Relaxed structures: Zn0.125Cd0.875Te/Cd0.9375Mg0.0625Te on Zn0.25Cd0.75Te(001)

Each layer is strained to the substrate's lattice, and an alloy is one quasirandom cell.

Bulk Cd0.9375Mg0.0625Te, strained in its (001) plane (Cd0.9375Mg0.0625Te), relaxed in r2SCAN+rVV10:
{"group": "P-4m2", "cell": {"a": 9.076, "c": 13.333}, "sites": [["Cd", "1a", 0, 0, 0], ["Cd", "1b", 0.5, 0.5, 0], ["Cd", "1d", 0, 0, 0.5], ["Cd", "2g", 0, 0.5, 0.5005], ["Cd", "2g", 0, 0.5, 0.9999], ["Cd", "8l", 0.2501, 0.2507, 0.7496], ["Mg", "1c", 0.5, 0.5, 0.5], ["Te", "4j", 0, 0.2501, 0.375], ["Te", "4j", 0, 0.2501, 0.8747], ["Te", "4k", 0.25, 0.5, 0.1251], ["Te", "4k", 0.253, 0.5, 0.6234]]}

A superlattice of the two layers (43 Cd, 1 Mg, 48 Te and 4 Zn atoms), relaxed in r2SCAN:
96
Lattice="9.0764 0 0 0 9.0764 0 0 0 39.6337" pbc="T T T"
Cd 4.567 0.023 0.818
Zn 9.048 0.031 0.832
Cd 4.573 4.515 0.809
Cd 9.047 4.522 0.795
Te 2.168 0.008 2.324
Te 6.907 0.105 2.426
Te 2.27 4.536 2.414
Te 6.813 4.429 2.517
Cd 2.261 2.245 4.043
Zn 6.832 2.244 4.031
Cd 2.253 6.837 4.024
Cd 6.823 6.83 4.018
Te 4.65 2.255 5.574
Te 8.976 2.267 5.603
Te 0 6.806 5.699
Te 4.538 6.81 5.67
Cd 4.553 0.024 7.306
Cd 9.061 0.028 7.314
Cd 4.556 4.505 7.311
Cd 9.062 4.508 7.321
Te 2.269 0.008 8.961
Te 6.806 -0.001 8.988
Te 2.263 4.533 8.987
Te 6.815 4.538 9.015
Cd 2.239 2.256 10.654
Cd 6.834 2.254 10.663
Cd 2.236 6.824 10.665
Cd 6.831 6.822 10.671
Te 4.536 2.27 12.276
Te 4.541 6.807 12.305
Te -0.001 2.172 12.371
Te 9.063 6.919 12.401
Zn 9.052 0.027 13.939
Cd 9.052 4.531 13.934
Cd 4.563 0.016 13.957
Cd 4.57 4.524 13.952
Te 2.161 0.007 15.453
Te 6.915 0.104 15.546
Te 2.268 4.539 15.56
Te 6.816 4.435 15.652
Cd 6.83 6.839 17.147
Cd 2.257 2.239 17.18
Zn 6.837 2.24 17.156
Cd 2.248 6.845 17.16
Te 4.655 2.241 18.691
Te 8.972 2.261 18.74
Te 4.541 6.826 18.795
Te 9.074 6.812 18.846
Cd 4.559 0.029 20.448
Cd 4.559 4.503 20.401
Cd 9.058 0.031 20.468
Cd 9.058 4.505 20.455
Te 2.276 0.024 22.107
Te 2.285 4.51 22.086
Te 6.793 4.528 22.128
Te 6.802 0.007 22.15
Cd 2.273 2.273 23.809
Cd 6.803 2.273 23.817
Cd 2.273 6.8 23.753
Cd 6.804 6.8 23.797
Te 0.012 6.805 25.449
Te 0.001 2.27 25.48
Te 4.537 2.269 25.487
Te 4.527 6.805 25.456
Cd 4.543 4.546 27.145
Cd 9.071 4.546 27.142
Cd 4.543 9.067 27.145
Cd 9.071 9.067 27.142
Te 2.269 4.54 28.808
Te 6.807 4.571 28.828
Te 6.806 9.043 28.833
Te 2.27 9.073 28.813
Cd 2.273 2.272 30.48
Cd 6.802 2.272 30.47
Cd 2.273 6.804 30.49
Mg 6.802 6.804 30.477
Te -0.001 2.275 32.144
Te 4.569 6.793 32.131
Te 9.044 6.801 32.111
Te 4.537 2.281 32.162
Cd 0.001 4.55 33.811
Cd 0.002 9.064 33.791
Cd 4.534 9.064 33.804
Cd 4.534 4.549 33.852
Te 6.827 4.546 35.508
Te 2.246 4.556 35.52
Te 2.261 9.056 35.472
Te 6.812 9.068 35.459
Cd 2.233 2.247 37.145
Cd 6.841 2.247 37.141
Cd 2.231 6.828 37.209
Cd 6.839 6.829 37.167
Te 4.54 2.267 38.757
Te 4.556 6.808 38.813
Te 9.071 2.158 38.869
Te 9.05 6.926 38.925
